Relaxed structures from a DFT study of Hf on Al's site next to interstitial N in AlN (P63mc)

They can include metastable forms, forms that only their symmetry keeps from distorting, and reference structures, such as a clean host or a free molecule. Many lattices were held, and may come from another functional. Learned potentials proposed many of the starting structures, and made any amorphous part.

A supercell with the defect (79 Al, 1 Hf and 81 N atoms, charge -2), relaxed in r2SCAN:
161
Lattice="-12.4285 0 0 6.2142 -5.3817 9.9579 -1.5536 13.4542 0" pbc="T T T"
Al -3.118 1.807 0.012
Al -4.635 4.538 0.007
Al -1.591 4.521 0.01
Al -12.45 7.12 0.007
Al -9.302 7.115 0
Al -6.053 1.914 0.078
Al -0.177 1.905 0.084
Al -10.882 9.647 0.081
N -10.859 -0.894 1.867
N -4.661 -0.892 1.897
N -1.545 -0.884 1.897
N -9.32 1.778 1.87
N -3.116 1.806 1.919
N -10.882 4.473 1.902
N -7.762 4.466 1.892
N -4.65 4.508 1.908
N -1.574 4.499 1.914
N -9.316 7.152 1.9
N -6.212 7.169 1.892
N -3.103 7.19 1.894
N -0.006 7.152 1.91
N -7.768 9.86 1.89
N -4.656 9.871 1.888
N -1.543 9.868 1.893
N -7.769 -0.897 1.98
N -6.162 1.831 1.971
N -0.069 1.837 1.979
N -10.871 9.79 1.972
Al -10.893 0.906 2.418
Al -7.761 0.933 2.48
Al -4.648 0.896 2.526
Al -1.576 0.899 2.525
Al -9.323 3.56 2.46
Al -6.199 3.616 2.522
Al -3.116 3.596 2.513
Al -0.016 3.613 2.52
Al -10.871 6.264 2.491
Al -7.766 6.257 2.477
Al -4.651 6.296 2.5
Al -1.564 6.283 2.505
Al -9.302 8.941 2.521
Al -0.017 8.946 2.519
Al -6.209 8.968 2.479
Al -3.099 8.982 2.488
Al -10.901 11.629 2.476
Al -7.753 11.646 2.511
Al -4.65 11.668 2.475
Al -1.531 11.673 2.463
N -9.328 -1.805 4.385
N -6.205 -1.805 4.4
N -3.108 -1.774 4.359
N -0.003 -1.796 4.376
N -7.762 0.907 4.39
N -4.657 0.894 4.414
N -1.568 0.896 4.416
N 1.548 0.897 4.361
N -9.322 3.584 4.375
N -6.207 3.607 4.411
N -3.116 3.592 4.407
N -0.001 3.601 4.411
N -7.781 6.265 4.36
N -4.653 6.292 4.383
N -1.548 6.274 4.393
N 1.558 6.277 4.388
N -9.306 8.963 4.41
N -6.215 8.97 4.355
N -3.111 8.969 4.375
N -0.015 8.963 4.408
Al -7.77 -0.901 4.961
Al -4.658 -0.902 4.994
Al -1.554 -0.905 4.982
Al 1.55 -0.897 4.962
Al -9.329 1.789 4.959
Al -6.213 1.804 4.985
Al -3.113 1.799 5.007
Al 0.002 1.79 4.964
Al -7.771 4.486 4.983
Al -4.661 4.516 5.026
Al -1.56 4.482 4.989
Al 1.561 4.485 4.981
Al -9.313 7.171 4.987
Al -6.228 7.178 4.961
Al -3.101 7.182 5.006
Al 0.006 7.174 4.984
Al -7.744 9.852 5.026
Al -4.67 9.88 4.959
Al -1.574 9.864 5.009
Al 1.553 9.859 4.982
N -3.133 -3.502 6.796
N -6.297 7.152 6.795
N -6.196 -3.597 6.903
N -0.032 -3.595 6.891
N 3.101 -3.588 6.879
N -7.773 -0.897 6.866
N -4.676 -0.882 6.885
N -1.548 -0.89 6.879
N 1.552 -0.897 6.866
N -6.216 1.799 6.881
N -3.112 1.797 6.898
N 0.005 1.786 6.871
N 3.103 1.793 6.865
N -7.775 4.473 6.879
N -4.663 4.516 6.904
N -1.543 4.451 6.878
N 1.559 4.483 6.882
N -3.037 7.138 6.873
N -9.332 7.178 6.879
N 0.031 7.177 6.873
Al -1.506 6.251 7.415
Al -6.219 -1.812 7.479
Al -3.117 -1.784 7.457
Al -0.003 -1.81 7.475
Al 3.104 -1.796 7.46
Al -7.771 0.895 7.455
Al -4.669 0.898 7.478
Al -1.551 0.893 7.468
Al 1.557 0.891 7.457
Al -6.202 3.602 7.482
Al -3.126 3.604 7.485
Al 0.01 3.573 7.465
Al 3.113 3.584 7.469
Al -7.775 6.28 7.456
Al 1.568 6.282 7.476
Al -0.026 8.978 7.47
Al 3.122 8.979 7.478
Al -4.718 6.411 7.586
Al -6.118 8.913 7.623
Al -3.253 8.957 7.581
N -4.692 8.081 8.645
N -1.417 6.198 9.307
N -7.747 6.298 9.349
N 1.595 -4.48 9.377
N 4.593 -4.466 9.377
N -3.121 -1.809 9.352
N 3.097 -1.78 9.373
N -6.28 -1.721 9.38
N 0.064 -1.717 9.373
N -4.664 0.873 9.381
N -1.536 0.864 9.368
N 1.576 0.927 9.358
N 4.63 0.901 9.358
N -6.245 3.494 9.38
N -3.069 3.508 9.384
N 0.028 3.561 9.365
N 3.124 3.607 9.365
N 1.593 6.281 9.374
N -4.952 -4.307 9.528
N -1.317 -4.217 9.466
N -4.75 5.925 9.473
Al -3.153 -3.707 9.839
Hf -3.17 7.214 9.833
Al -6.125 7.274 9.838
Al -1.553 -0.945 9.944
Al -1.529 4.435 9.95
Al 1.571 4.489 9.949
Al 4.697 4.509 9.946
Al 3.149 7.199 9.949
Al -4.67 -0.935 9.952
Al 0.008 1.775 9.953
Al 3.114 1.826 9.955
Al 0.051 7.181 9.952

A supercell with the defect (35 Al, 1 Hf and 37 N atoms, charge -2), relaxed in HSE06:
73
Lattice="-7.7678 -2.6908 -4.9789 7.7678 2.6908 -4.9789 4.6607 -8.0725 4.9789" pbc="T T T"
N -1.63 -0.914 -8.147
N 1.626 -0.933 -8.077
Al -0.055 -1.657 -7.357
N -1.584 -4.595 -5.559
N 4.653 -4.495 -5.608
N 3.232 -1.858 -5.639
N -3.097 -1.787 -5.568
N 4.73 0.896 -5.609
N 1.595 -4.518 -5.539
N -0.102 -2.144 -5.471
Hf 1.484 -0.858 -5.11
Al -1.479 -0.807 -5.092
Al 4.668 -6.282 -5.012
Al -3.065 -3.582 -4.989
Al 3.128 -3.619 -4.979
Al 4.702 -0.875 -4.983
Al 6.249 1.811 -5.013
Al 1.628 -6.286 -4.946
Al -0.017 -3.806 -4.895
N 4.64 -6.199 -3.168
N -4.657 -6.311 -3.092
N -1.554 -6.305 -3.072
N 1.593 -6.29 -3.052
N 7.743 -6.278 -3.075
N -3.063 -3.591 -3.095
N 3.094 -3.571 -3.078
N 6.196 -3.574 -3.066
N -1.544 -0.894 -3.123
N 4.652 -0.898 -3.079
N 7.75 -0.845 -3.053
N 0.003 -3.657 -3.014
N 1.55 -0.897 -3.02
Al -4.606 -4.512 -2.561
Al -3.109 -7.218 -2.525
Al 0.034 -7.157 -2.45
Al -1.553 -4.518 -2.458
Al 4.648 -4.482 -2.499
Al -3.113 -1.778 -2.533
Al -0.029 -1.821 -2.507
Al 3.118 -1.798 -2.466
Al 6.226 -1.782 -2.472
Al 9.289 -1.753 -2.452
Al 4.67 0.9 -2.473
Al 6.085 -7.189 -2.39
Al 1.569 -4.518 -2.445
Al 7.739 -4.5 -2.446
Al 3.207 -7.235 -2.336
N 4.632 -8.058 -1.313
N -1.538 -9.867 -0.603
N -0.089 -7.154 -0.565
N -1.54 -4.482 -0.563
N 4.632 -4.536 -0.61
N 10.897 -4.487 -0.649
N 1.503 -4.414 -0.56
N 7.828 -4.427 -0.552
N 0.023 -1.771 -0.609
N 3.136 -1.804 -0.582
N 6.468 -6.924 -0.503
N 2.798 -7.015 -0.44
Al 4.609 -6.416 -0.125
Al 0.005 -8.955 0.015
Al -1.606 -6.278 0.017
Al 6.192 -3.68 0.006
Al 3.106 -3.619 -0.005
Al -0.015 -3.525 0.04
Al 1.582 -0.894 0
Al 1.366 -6.17 0.098
Al 7.953 -6.178 0.075
N 4.66 -6.308 1.853
N 7.803 -6.252 1.96
N 1.476 -6.231 1.974
Al 3.078 -7.165 2.411
Al 6.219 -7.145 2.479

A supercell with the defect (35 Al, 1 Hf and 37 N atoms, charge -2), relaxed in PBEsol:
73
Lattice="-7.7678 -2.6908 -4.9789 7.7678 2.6908 -4.9789 4.6607 -8.0725 4.9789" pbc="T T T"
N -1.629 -0.909 -8.15
N 1.623 -0.931 -8.076
Al -0.055 -1.659 -7.358
N -1.584 -4.598 -5.559
N 4.652 -4.496 -5.611
N 3.236 -1.86 -5.641
N -3.095 -1.786 -5.563
N 4.733 0.895 -5.614
N 1.597 -4.519 -5.539
N -0.1 -2.144 -5.467
Hf 1.491 -0.862 -5.107
Al -1.477 -0.806 -5.091
Al 4.669 -6.283 -5.017
Al -3.063 -3.582 -4.989
Al 3.127 -3.619 -4.978
Al 4.7 -0.873 -4.982
Al 6.252 1.813 -5.019
Al 1.632 -6.288 -4.947
Al -0.015 -3.814 -4.891
N 4.638 -6.201 -3.171
N -4.659 -6.312 -3.092
N -1.553 -6.306 -3.072
N 1.597 -6.293 -3.051
N 7.736 -6.281 -3.074
N -3.062 -3.592 -3.095
N 3.093 -3.572 -3.076
N 6.196 -3.573 -3.064
N -1.546 -0.895 -3.127
N 4.653 -0.897 -3.078
N 7.749 -0.837 -3.051
N 0.003 -3.658 -3.011
N 1.55 -0.897 -3.02
Al -4.607 -4.512 -2.562
Al -3.11 -7.218 -2.526
Al 0.034 -7.155 -2.45
Al -1.554 -4.519 -2.455
Al 4.647 -4.483 -2.498
Al -3.114 -1.779 -2.537
Al -0.029 -1.822 -2.513
Al 3.118 -1.797 -2.467
Al 6.227 -1.781 -2.471
Al 9.288 -1.75 -2.451
Al 4.672 0.901 -2.47
Al 6.088 -7.188 -2.392
Al 1.571 -4.519 -2.444
Al 7.735 -4.502 -2.444
Al 3.202 -7.232 -2.337
N 4.632 -8.057 -1.311
N 10.898 -4.487 -0.657
N -1.536 -9.867 -0.606
N -0.092 -7.154 -0.564
N -1.539 -4.482 -0.559
N 4.631 -4.54 -0.608
N 1.502 -4.411 -0.559
N 0.026 -1.768 -0.613
N 3.138 -1.804 -0.581
N 6.468 -6.925 -0.5
N 7.829 -4.427 -0.55
N 2.794 -7.013 -0.435
Al 4.609 -6.419 -0.123
Al 0.005 -8.955 0.013
Al -1.611 -6.278 0.019
Al 6.191 -3.684 0.007
Al 3.106 -3.619 -0.005
Al -0.018 -3.521 0.04
Al 1.583 -0.893 -0.002
Al 1.356 -6.165 0.101
Al 7.962 -6.18 0.08
N 4.66 -6.307 1.849
N 7.804 -6.252 1.964
N 1.472 -6.229 1.978
Al 3.075 -7.164 2.403
Al 6.219 -7.145 2.475

A supercell with the defect (35 Al, 1 Hf and 37 N atoms, charge -2), relaxed in RPBE:
73
Lattice="-7.7678 -2.6908 -4.9789 7.7678 2.6908 -4.9789 4.6607 -8.0725 4.9789" pbc="T T T"
N -1.632 -0.91 -8.153
N 1.625 -0.932 -8.079
Al -0.056 -1.66 -7.36
N -1.586 -4.6 -5.56
N 4.654 -4.497 -5.612
N 3.243 -1.864 -5.643
N -3.097 -1.786 -5.563
N 4.732 0.894 -5.615
N 1.598 -4.517 -5.538
N -0.108 -2.15 -5.468
Hf 1.492 -0.863 -5.105
Al -1.48 -0.807 -5.091
Al 4.669 -6.284 -5.018
Al -3.062 -3.582 -4.989
Al 3.13 -3.62 -4.978
Al 4.703 -0.873 -4.982
Al 6.251 1.813 -5.02
Al 1.633 -6.286 -4.948
Al -0.017 -3.818 -4.89
N 4.637 -6.199 -3.174
N -4.658 -6.313 -3.093
N -1.553 -6.306 -3.072
N 1.597 -6.292 -3.052
N 7.737 -6.281 -3.075
N -3.06 -3.591 -3.096
N 3.093 -3.571 -3.076
N 6.196 -3.573 -3.064
N -1.546 -0.895 -3.126
N 4.653 -0.897 -3.078
N 7.749 -0.838 -3.052
N 0.004 -3.659 -3.01
N 1.551 -0.898 -3.01
Al -4.605 -4.513 -2.565
Al -3.11 -7.219 -2.527
Al 0.034 -7.155 -2.45
Al -1.554 -4.52 -2.455
Al 4.646 -4.483 -2.498
Al -3.115 -1.779 -2.538
Al -0.03 -1.823 -2.511
Al 3.12 -1.798 -2.463
Al 6.227 -1.781 -2.471
Al 9.288 -1.749 -2.451
Al 4.672 0.9 -2.469
Al 6.089 -7.186 -2.394
Al 1.571 -4.519 -2.444
Al 7.735 -4.503 -2.443
Al 3.2 -7.231 -2.338
N 4.63 -8.056 -1.315
N 10.899 -4.487 -0.658
N -1.536 -9.867 -0.604
N -0.093 -7.154 -0.564
N -1.537 -4.483 -0.559
N 4.63 -4.539 -0.608
N 1.502 -4.41 -0.559
N 0.025 -1.769 -0.612
N 3.139 -1.804 -0.579
N 6.47 -6.915 -0.501
N 7.83 -4.424 -0.549
N 2.791 -7.012 -0.433
Al 4.608 -6.417 -0.124
Al 0.005 -8.955 0.013
Al -1.611 -6.278 0.019
Al 6.191 -3.685 0.006
Al 3.106 -3.619 -0.005
Al -0.017 -3.521 0.04
Al 1.583 -0.893 -0.004
Al 1.354 -6.163 0.102
Al 7.965 -6.177 0.081
N 4.66 -6.307 1.849
N 7.803 -6.252 1.966
N 1.471 -6.228 1.979
Al 3.074 -7.164 2.401
Al 6.219 -7.144 2.477

A supercell with the defect (35 Al, 1 Hf and 37 N atoms, charge -2), relaxed in r2SCAN:
73
Lattice="-7.7678 -2.6908 -4.9789 7.7678 2.6908 -4.9789 4.6607 -8.0725 4.9789" pbc="T T T"
N -1.631 -0.914 -8.148
N 1.627 -0.933 -8.078
Al -0.056 -1.655 -7.356
N -1.584 -4.594 -5.559
N 4.654 -4.495 -5.609
N 3.237 -1.861 -5.642
N -3.098 -1.787 -5.568
N 4.728 0.896 -5.61
N 1.595 -4.518 -5.539
N -0.105 -2.144 -5.472
Hf 1.487 -0.86 -5.109
Al -1.479 -0.806 -5.091
Al 4.668 -6.282 -5.012
Al -3.065 -3.582 -4.989
Al 3.129 -3.62 -4.979
Al 4.702 -0.876 -4.983
Al 6.248 1.811 -5.013
Al 1.628 -6.286 -4.946
Al -0.017 -3.806 -4.895
N 4.64 -6.198 -3.17
N -4.657 -6.311 -3.093
N -1.554 -6.305 -3.073
N 1.594 -6.291 -3.051
N 7.742 -6.279 -3.074
N -3.063 -3.592 -3.096
N 3.093 -3.571 -3.078
N 6.197 -3.573 -3.066
N -1.544 -0.894 -3.123
N 4.652 -0.898 -3.079
N 7.75 -0.844 -3.053
N 0.003 -3.657 -3.015
N 1.549 -0.897 -3.015
Al -4.606 -4.513 -2.561
Al -3.109 -7.218 -2.525
Al 0.033 -7.157 -2.45
Al -1.553 -4.518 -2.458
Al 4.648 -4.481 -2.499
Al -3.113 -1.779 -2.534
Al -0.029 -1.821 -2.506
Al 3.118 -1.798 -2.465
Al 6.226 -1.782 -2.471
Al 9.29 -1.754 -2.452
Al 4.669 0.9 -2.473
Al 6.084 -7.19 -2.39
Al 1.569 -4.518 -2.445
Al 7.739 -4.5 -2.446
Al 3.207 -7.235 -2.336
N 4.631 -8.057 -1.318
N -1.538 -9.867 -0.602
N -0.088 -7.154 -0.565
N -1.539 -4.482 -0.563
N 4.632 -4.535 -0.61
N 10.897 -4.487 -0.649
N 1.503 -4.415 -0.56
N 7.828 -4.427 -0.552
N 0.022 -1.771 -0.608
N 3.136 -1.804 -0.582
N 6.467 -6.92 -0.505
N 2.798 -7.014 -0.438
Al 4.609 -6.417 -0.125
Al 0.004 -8.955 0.016
Al -1.606 -6.278 0.017
Al 6.192 -3.679 0.006
Al 3.106 -3.619 -0.005
Al -0.015 -3.526 0.041
Al 1.582 -0.894 0
Al 1.366 -6.17 0.098
Al 7.953 -6.178 0.076
N 4.66 -6.307 1.853
N 7.802 -6.252 1.96
N 1.476 -6.231 1.973
Al 3.078 -7.165 2.412
Al 6.219 -7.145 2.481
